Relaxed surfaces of BaC3P3O9NH10 (P-1)

Miller indices refer to the conventional cell with roughly a = 7.6 Å, b = 8.5 Å, c = 9.1 Å, alpha = 101.8°, beta = 96.0°, gamma = 107.1°. A slab's termination, or an adsorbate's site, needn't be the most stable one. Unless it was free, the lattice is the bulk crystal's, which may come from another functional.

A (110) slab (6 Ba, 18 C, 60 H, 6 N, 54 O and 18 P atoms), relaxed in r2SCAN:
162
Lattice="9.1393 0 0 0.9423 12.9447 0 0 0 29.0262" pbc="T T F"
H 6.047 1.937 7.931
O 9.368 6.037 8.189
O 3.375 1.598 8.372
H 5.438 3.525 8.398
H 8.978 8.608 8.394
H 1.572 9.036 8.437
H 1.89 1.864 8.465
H 8.43 5.872 8.498
Ba 4.896 7.398 8.462
O 0.886 2.024 8.613
C 5.75 2.553 8.779
O 6.922 8.953 8.811
O 6.567 11.5 8.924
H 7.582 3.409 9.018
O 6.957 5.564 9.044
O 2.544 6.443 9.032
C 0.76 8.546 8.968
H 7.662 0.867 9.07
H 9.283 11.032 9.074
O 3.731 9.474 9.2
P 1.099 6.769 9.271
O 2.507 11.639 9.313
P 4.266 1.785 9.554
N 6.993 2.801 9.599
P 7.054 10.244 9.578
H 6.014 12.601 9.642
C 7.791 1.556 9.903
C 8.824 10.546 9.931
H 2.306 12.471 9.863
P 0.449 1.928 10.113
P 3.131 10.473 10.146
O 4.76 0.457 10.237
N 9.647 9.322 10.233
P 6.48 5.366 10.478
O 3.774 2.636 10.698
O 5.056 5.81 10.669
O 0.621 6.492 10.682
O 1.054 0.715 10.792
H 7.365 1.095 10.791
O 0.564 3.231 10.848
C 6.73 3.592 10.85
H 8.89 11.212 10.792
H 9.11 8.705 10.855
C 1.751 9.65 11.023
O 6.462 10.062 11.042
H 5.541 10.456 11.144
H 8.358 6.232 11.21
O 4.016 10.965 11.269
H 5.882 3.147 11.368
H 7.642 3.521 11.436
H 2.135 8.708 11.416
O 7.391 6.113 11.513
Ba 2.646 4.777 11.69
H 1.429 10.262 11.866
H 5.269 7.986 12.515
Ba 3.115 0.425 12.687
O 8.594 12.039 12.881
H 4.559 9.521 13.011
H 7.271 1.655 13.069
H 9.011 2.086 13.069
O 2.745 7.211 13.088
H 1.202 7.741 13.16
O 9.405 8.093 13.232
H 7.625 11.915 13.162
C 4.965 8.576 13.379
H 6.994 7.029 13.545
H 6.734 9.541 13.516
C 8.205 1.607 13.623
O 5.206 1.938 13.607
O 4.788 4.476 13.601
O 6.197 11.673 13.651
O 2.08 2.728 13.758
H 7.537 4.113 13.755
O 1.759 12.406 13.803
O 0.788 4.808 14.013
P 9.459 12.775 13.971
N 6.221 8.903 14.142
P 3.608 7.697 14.232
P 5.332 3.248 14.311
H 4.489 5.659 14.44
C 7.07 7.687 14.41
C 7.109 3.604 14.616
H 0.551 5.633 14.587
P 8.847 8.043 14.715
P 1.432 3.594 14.795
N 7.958 2.388 14.884
O 4.251 6.483 15.014
P 5.662 11.461 15.055
O 4.223 11.83 15.223
H 6.641 7.178 15.271
O 2.96 8.563 15.269
O 9.391 6.815 15.425
O 8.973 9.353 15.42
C 5.974 9.684 15.404
O 8.925 12.563 15.375
H 7.445 1.75 15.51
H 7.185 4.262 15.482
C 9.214 2.715 15.647
O 4.774 3.198 15.794
H 3.837 3.55 15.866
O 2.294 4.08 15.938
H 7.496 12.321 15.865
H 0.481 1.77 16.015
H 5.168 9.205 15.957
H 6.908 9.636 15.958
O 6.527 12.197 16.145
Ba 1.924 10.866 16.34
H 8.91 3.305 16.512
H 3.611 1.029 17.16
Ba 2.394 6.514 17.336
O 6.788 5.179 17.513
H 2.905 2.583 17.61
H 6.537 7.771 17.59
H 8.297 8.144 17.658
O 1.024 0.326 17.757
H 5.821 5.059 17.817
H 8.637 0.835 17.883
O 7.717 1.229 17.985
C 3.288 1.641 18.003
H 5.289 0.079 18.235
H 5.069 2.586 18.171
C 7.449 7.699 18.176
O 4.475 8.06 18.178
H 6.814 10.196 18.236
O 3.986 10.576 18.234
O 4.418 4.799 18.344
O 1.266 8.655 18.328
O 9.123 5.481 18.357
P 7.699 5.925 18.548
N 4.532 1.969 18.794
O 9.419 10.834 18.789
P 1.909 0.818 18.88
P 4.591 9.363 18.913
C 5.355 0.745 19.095
C 6.388 9.735 19.124
H 3.676 11.765 19.164
P 7.125 1.047 19.448
N 7.186 8.49 19.427
H 9.107 11.635 19.384
P 0.773 9.506 19.472
O 3.475 12.597 19.713
O 1.309 1.817 19.826
P 3.941 4.522 19.755
H 4.896 0.259 19.952
O 2.496 4.848 19.994
O 7.222 5.727 19.982
H 6.597 7.882 20.008
H 6.517 10.424 19.957
C 4.279 2.745 20.058
O 8.555 12.736 20.102
O 7.257 2.338 20.215
C 8.429 8.738 20.247
O 4.154 9.267 20.413
H 5.749 5.42 20.528
H 3.467 2.255 20.589
H 5.201 2.683 20.632
Ba 9.283 3.894 20.565
H 8.741 7.766 20.628
H 3.149 9.427 20.562
O 1.664 9.693 20.654
O 4.811 5.254 20.837
H 8.132 9.354 21.095

A (010) slab (4 Ba, 12 C, 40 H, 4 N, 36 O and 12 P atoms), relaxed in r2SCAN:
108
Lattice="7.6685 0 0 0.9408 9.0907 0 0 0 32.3228" pbc="T T F"
O 4.394 3.442 7.908
H 2.608 5.27 8.691
H 6.468 2.38 8.949
P 5.133 4.076 9.029
O 5.532 5.517 9.031
H 2.777 3.091 9.081
H 1.013 4.707 9.21
O 6.479 3.239 9.387
C 2.028 4.92 9.548
O 1.012 0.574 9.738
H 1.608 8.731 9.844
N 2.636 3.604 9.97
O 0.948 7.249 10.171
C 4.044 3.739 10.488
O 3.418 0.697 10.641
H 0.711 3.047 10.635
Ba 5.84 7.543 10.573
P 1.95 6.289 10.766
P 1.98 1.014 10.91
C 1.745 2.834 10.906
H 4.297 2.764 10.897
O 3.317 6.822 11.085
H 4.058 4.505 11.261
H 1.918 3.218 11.909
O 1.416 5.675 12.125
O 1.411 0.544 12.241
O 6.56 5.454 12.24
H 8.072 5.56 12.176
O 6.577 0.271 12.325
H 7.605 0.397 12.284
H 6.088 2.746 12.549
H 3.923 1.448 13.237
O 5.575 8.268 13.376
C 6.253 3.142 13.549
H 3.759 3.216 13.469
P 5.968 4.955 13.546
P 6.956 8.775 13.678
H 7.287 2.954 13.836
O 4.521 5.231 13.789
C 3.96 2.264 13.956
Ba 3.02 7.482 13.984
O 7.93 7.802 14.301
N 5.364 2.371 14.49
H 7.318 6.307 14.584
O 6.877 5.423 14.757
C 5.959 1.048 14.892
O 1.586 3.083 14.897
H 6.975 1.252 15.233
H 1.759 4.036 15.202
P 2.732 2.089 15.312
O 2.18 0.701 15.405
H 5.288 2.886 15.378
H 5.387 0.689 15.75
O 2.019 5.443 15.764
O 3.469 2.539 16.558
H 7.77 7.294 16.573
H 7.868 5.097 16.944
O 3.308 7.282 16.918
P 2.756 5.894 17.011
H 3.729 3.946 17.121
H 6.181 6.731 17.09
O 3.902 4.9 17.425
C 7.197 6.935 17.431
O 6.279 2.56 17.566
H 5.838 1.676 17.739
N 7.793 5.612 17.833
O 5.226 0.181 18.022
Ba 2.468 0.501 18.339
C 1.528 5.719 18.367
O 0.967 2.751 18.534
H 5.869 5.029 18.487
P 7.141 8.298 18.645
P 7.189 3.027 18.777
C 6.904 4.841 18.774
H 1.729 4.767 18.853
O 8.522 8.806 18.947
H 1.565 6.535 19.086
H 7.068 5.237 19.774
H 5.552 7.586 20.038
O 6.579 7.712 19.998
H 5.085 2.423 20.147
O 6.596 2.529 20.082
O 4.077 7.439 20.082
O 4.072 2.308 20.198
H 3.57 4.765 20.414
H 1.43 3.478 21.062
O 2.171 1.16 21.238
C 3.743 5.149 21.417
H 1.191 5.219 21.426
P 3.508 6.969 21.413
P 3.538 1.694 21.557
Ba 7.316 0.439 21.75
H 4.777 4.936 21.688
O 2.07 7.286 21.682
C 1.444 4.243 21.835
O 4.54 0.733 22.152
N 2.852 4.379 22.353
H 4.82 8.343 22.479
O 4.476 7.409 22.585
C 3.46 3.063 22.775
O 6.678 4.743 22.936
H 4.475 3.276 23.113
H 2.711 4.892 23.242
O 7.624 2.466 23.292
P 8.024 3.907 23.294
H 6.689 5.603 23.374
H 2.88 2.713 23.631
O 1.094 4.541 24.415

A (100) slab (4 Ba, 12 C, 40 H, 4 N, 36 O and 12 P atoms), relaxed in r2SCAN:
108
Lattice="8.4784 0 0 -1.8666 8.9466 0 0 0 30.9453" pbc="T T F"
H 1.718 5.247 7.902
H -1.251 6.089 7.921
O -0.211 3.556 8.061
H 0.025 1.957 8.228
O 0.251 1.001 8.415
H 0.017 7.93 8.354
O 1.509 5.277 8.842
C 7.259 5.775 8.964
P 0.105 4.514 9.151
H 6.328 5.25 9.179
C -0.181 8.038 9.418
H 6.325 7.456 9.622
P 1.11 0.821 9.731
O 2.311 1.715 9.765
N -1.238 7.026 9.8
H 0.731 7.8 9.957
O 3.291 8.565 10.472
O 0.238 4.087 10.578
H 3.789 7.697 10.586
O 4.637 6.374 10.762
O 0.238 0.78 10.959
Ba 3.111 3.813 11.154
C -1.235 6.756 11.279
O 4.944 1.897 11.535
H -0.388 6.112 11.507
H -1.134 7.734 11.744
P 5.024 0.428 11.808
P 5.647 6.044 11.848
O 5.757 4.577 12.134
H 1.448 7.739 12.099
H 2.607 0.421 12.333
C 1.598 8.726 12.528
Ba 7.55 2.586 12.575
O 1.972 5.744 12.686
O 6.102 0.075 12.816
H 4.934 7.723 13.053
O 2.028 2.57 13.247
O 5.376 6.809 13.192
P 1.256 5.711 13.998
H -0.216 7.645 14.042
N 1.706 8.5 14.01
O -0.013 4.884 14.084
H 2.674 8.192 14.184
C 0.76 7.419 14.466
O 0.708 0.965 14.567
H 4.324 1.423 14.599
P 1.985 1.891 14.585
C 3.445 0.815 14.821
O 6.393 2.362 15.132
H 4.912 4.614 15.076
O 2.227 5.326 15.19
H -0.455 4.476 15.449
H 5.851 6.607 15.392
H 0.386 0.658 15.496
H 6.287 0.764 15.468
H 2.123 4.37 15.477
H 0.691 7.473 15.553
O 2.016 2.771 15.813
O 4.315 8.755 15.755
H 3.498 0.52 15.869
C 4.965 4.318 16.124
H 4.085 3.71 16.346
P 6.424 3.242 16.36
O -0.777 4.168 16.378
C 5.782 6.662 16.479
H 3.869 5.889 16.762
O 8.422 0.249 16.862
N 4.836 5.58 16.935
H 6.759 6.435 16.903
P 5.286 8.369 16.948
O 6.381 2.564 17.698
O 1.166 7.271 17.753
H 1.608 6.358 17.892
O 2.307 5.059 18.129
O 4.57 8.337 18.259
Ba 0.859 2.548 18.371
C 4.945 5.355 18.417
H 5.802 4.713 18.612
O 2.652 0.556 18.811
H 5.095 6.341 18.846
P 3.386 4.706 19.137
P 0.896 8.036 19.097
H -0.802 6.346 19.201
O 3.465 3.237 19.41
H -1.548 7.968 19.438
C -0.701 7.324 19.667
Ba 5.298 1.321 19.791
O -0.307 4.353 19.987
O 1.905 7.706 20.184
O 8.171 1.047 20.367
H 2.753 6.384 20.36
O 3.252 5.516 20.473
H 5.811 6.28 20.988
N -0.698 7.054 21.145
O 6.098 3.418 21.18
P 7.299 4.312 21.214
H 0.218 6.625 21.324
C 6.724 6.042 21.527
P 8.304 0.619 21.795
H 0.215 8.83 21.766
C -0.717 8.305 21.981
O 5.034 8.803 22.103
O -0.321 4.133 22.53
H 6.526 6.151 22.591
H -0.094 3.177 22.717
O 0.141 1.578 22.885
H -0.685 7.992 23.024
H 4.824 8.833 23.044

A (11-1) slab (6 Ba, 18 C, 60 H, 6 N, 54 O and 18 P atoms), relaxed in r2SCAN:
162
Lattice="11.1247 0 0 3.7399 10.6732 0 0 0 30.7402" pbc="T T F"
O 5.274 0.177 7.883
H 1.773 2.505 8.271
H 8.181 8.902 8.274
O 1.103 3.134 8.589
O 10.66 7.512 8.68
O 8.92 5.69 8.847
H 7.111 7.572 8.859
O 3.257 1.205 9.003
P 4.815 0.787 9.139
C 7.978 8.191 9.079
P 9.415 7.082 9.378
H 5.858 9.634 9.432
H 8.422 5.184 9.544
H 3.041 1.82 9.751
O 5.538 1.933 9.81
H 8.939 0.712 10.002
H 11.139 1.143 10.039
P 12.241 3.31 10.169
H 9.447 3.032 10.296
N 7.651 8.981 10.322
O 5.344 6.7 10.362
C 6.188 9.319 10.419
O 11.605 4.613 10.514
C 8.534 10.2 10.488
Ba 12.414 7.15 10.602
H 9.553 9.821 10.575
O 2.492 3.02 10.711
H 7.738 1.676 10.836
C 11.152 1.942 10.779
O 7.801 4.353 10.79
C 8.734 1.234 10.937
O 9.589 7.08 10.903
O 3.681 8.566 10.937
N 9.73 2.367 11.029
Ba 5.029 4.099 11.148
P 5.091 7.997 11.055
H 7.911 8.375 11.112
H 6.097 10.168 11.098
H 8.252 10.653 11.438
H 11.539 1.533 11.709
O 11.675 9.513 11.725
H 14.332 9.596 11.937
H 9.13 6.252 11.989
P 8.697 0.009 12.304
C 9.626 3.155 12.308
H 10.519 3.772 12.343
P 8.189 4.301 12.254
O 3.16 5.683 12.474
O 5.521 7.959 12.588
H 10.305 9.13 12.638
O 13.941 10.28 12.594
O 8.775 5.659 12.766
H 1.92 3.808 13.027
H 9.602 2.46 13.144
O 4.494 2.553 13.227
O 7.079 3.853 13.157
H 4.754 7.837 13.213
O 9.538 8.918 13.237
O 2.816 0.704 13.425
O 12.285 6.732 13.438
O 8.174 0.62 13.567
P 2.668 6.343 13.728
H 0.995 2.521 13.874
C 1.873 3.162 13.9
P 3.329 2.059 14.027
H 2.354 0.126 14.125
H 11.865 7.427 14.086
O 3.453 7.526 14.242
H 11.016 4.779 14.411
H 8.863 6.747 14.65
H 6.702 6.184 14.685
H 7.096 8.523 14.826
P 9.905 8.917 14.772
O 11.331 8.437 14.98
N 1.72 4.015 15.129
Ba 6.538 2.101 15.159
C 2.657 5.195 15.154
O 5.497 9.962 15.226
O 10.729 1.758 15.29
H 3.668 4.795 15.261
C 11.405 4.4 15.353
C 8.846 7.55 15.387
O 3.63 1.987 15.514
H 5.459 7.154 15.479
O 9.522 10.191 15.451
C 6.47 6.754 15.586
N 7.407 7.935 15.611
Ba 13.713 9.849 15.581
O 8.92 3.512 15.76
H 2.031 3.426 15.914
P 10.346 3.033 15.968
H 11.388 5.203 16.09
H 2.424 5.766 16.055
H 9.235 7.171 16.33
O 5.673 4.423 16.498
H 3.033 1.151 16.615
H 8.386 4.523 16.654
P 5.797 9.891 16.713
C 7.253 8.787 16.84
H 8.131 9.428 16.866
P 6.458 5.606 17.012
O 8.338 0.656 17.173
O 2.57 0.572 17.315
O 7.966 5.218 17.303
O 10.713 3.031 17.503
H 4.372 4.113 17.527
O 4.633 9.397 17.513
O 13.172 8.097 17.584
H 10.649 9.49 17.596
H 7.206 8.141 17.713
O 11.476 6.29 17.974
O 6.31 1.67 18.146
H 9.946 2.82 18.102
O 3.606 3.991 18.153
O 5.966 6.267 18.266
P 7.815 1.267 18.436
H 9.732 8.178 18.397
C 10.626 8.795 18.433
P 12.062 7.649 18.487
H 5.919 2.354 18.803
H 11.121 5.697 18.752
O 8.576 2.437 19.015
H 8.712 10.417 19.031
H 0.874 1.297 19.302
H 3.029 1.782 19.642
H 12.341 3.574 19.628
Ba 4.097 7.851 19.592
P 4.035 3.952 19.685
N 10.521 9.582 19.711
C 7.777 0.042 19.803
O 5.445 3.384 19.804
O 10.662 4.87 19.837
H 12.513 10.273 19.904
O 12.45 7.596 19.95
O 6.635 8.93 20.029
C 9.099 10.007 19.961
Ba 7.837 4.8 20.138
H 10.698 2.128 20.165
O 8.646 7.336 20.227
C 11.717 1.75 20.253
C 2.939 2.63 20.321
N 1.476 2.968 20.418
O 3.782 5.249 20.379
H 10.804 8.917 20.444
P 8.01 8.639 20.571
H 5.372 0.134 20.701
H 7.573 0.564 20.738
O 3.589 10.016 20.93
H 6.085 10.13 20.989
H 11.829 6.766 21.196
H 3.268 2.316 21.308
P 10.836 4.867 21.362
P 0.571 0.489 21.601
O 2.13 0.071 21.737
C 12.273 3.758 21.662
H 2.015 4.377 21.881
O 11.331 6.259 21.893
O 9.592 4.438 22.06
O 8.023 8.816 22.151
H 12.071 3.048 22.466
H 7.353 9.445 22.469
O 11.237 1.099 22.857
